Relaxed crystal structures

Rh3SeI7 (P3m1), relaxed in r2SCAN+rVV10:
{"group": "P3m1", "cell": {"a": 7.765, "c": 6.241}, "sites": [["Rh", "3d", 0.1618, 0.8382, 0], ["Se", "1a", 0, 0, 0.1906], ["I", "1b", "1/3", "2/3", 0.7679], ["I", "3d", 0.4974, 0.5026, 0.2393], ["I", "3d", 0.839, 0.161, 0.7545]]}

Rh2Ge3Se3 (R-3), relaxed in r2SCAN+rVV10:
{"group": "R-3", "cell": {"a": 12.133, "c": 7.417}, "sites": [["Rh", "3b", 0, 0, 0.5], ["Rh", "9d", 0.5, 0, 0.5], ["Ge", "18f", 0.1597, 0.9883, 0.3257], ["Se", "18f", 0.0683, 0.7874, 0.1351]]}

Rh4Sn3Sb6Se3 (R3), relaxed in r2SCAN+rVV10:
{"group": "R3", "cell": {"a": 12.874, "c": 7.944}, "sites": [["Rh", "3a", 0, 0, 0.5], ["Rh", "9b", 0.5046, -0.0063, 0.4759], ["Sn", "9b", 0.1656, 0.9981, 0.3126], ["Se", "9b", 0.838, 0.0185, 0.6509], ["Sb", "9b", 0.0649, 0.7915, 0.106], ["Sb", "9b", 0.9382, 0.2176, 0.8547]]}

FeRhSb5Se (P1), relaxed in r2SCAN+rVV10:
{"group": "P1", "cell": {"a": 7.862, "b": 7.821, "c": 7.802, "alpha": 109.75, "beta": 109.49, "gamma": 108.7}, "sites": [["Fe", "1a", 0.5, 0.5, 0.5], ["Fe", "1a", 0.5044, 0.0189, 0.0321], ["Rh", "1a", 0.0136, 0.5135, 0.0204], ["Rh", "1a", 0.0061, 0.0172, 0.5193], ["Se", "1a", 0.4933, 0.1699, 0.3483], ["Se", "1a", 0.3534, 0.5041, 0.1798], ["Sb", "1a", 0.5137, 0.8519, 0.688], ["Sb", "1a", 0.1996, 0.8655, 0.3605], ["Sb", "1a", 0.8149, 0.164, 0.679], ["Sb", "1a", 0.6641, 0.5153, 0.8512], ["Sb", "1a", 0.349, 0.1971, 0.8732], ["Sb", "1a", 0.6703, 0.8387, 0.1666], ["Sb", "1a", 0.1703, 0.3578, 0.5088], ["Sb", "1a", 0.8439, 0.6705, 0.5242], ["Sb", "1a", 0.8439, 0.345, 0.1996], ["Sb", "1a", 0.1703, 0.6855, 0.8385]]}

OsRhSb5Se (P1), relaxed in r2SCAN+rVV10:
{"group": "P1", "cell": {"a": 7.958, "b": 7.949, "c": 7.931, "alpha": 109.99, "beta": 109.47, "gamma": 108.64}, "sites": [["Os", "1a", 0.5, 0.5, 0.5], ["Os", "1a", 0.503, 0.0154, 0.0264], ["Rh", "1a", 0.0116, 0.5109, 0.0167], ["Rh", "1a", 0.0051, 0.0149, 0.5165], ["Se", "1a", 0.4936, 0.1638, 0.3519], ["Se", "1a", 0.35, 0.5032, 0.1702], ["Sb", "1a", 0.5123, 0.8538, 0.6794], ["Sb", "1a", 0.1959, 0.8612, 0.3566], ["Sb", "1a", 0.8164, 0.1621, 0.6778], ["Sb", "1a", 0.6659, 0.5129, 0.8545], ["Sb", "1a", 0.3457, 0.2007, 0.8663], ["Sb", "1a", 0.6727, 0.8308, 0.1676], ["Sb", "1a", 0.1603, 0.3515, 0.5054], ["Sb", "1a", 0.8516, 0.672, 0.5209], ["Sb", "1a", 0.8511, 0.351, 0.2004], ["Sb", "1a", 0.1601, 0.6736, 0.83]]}
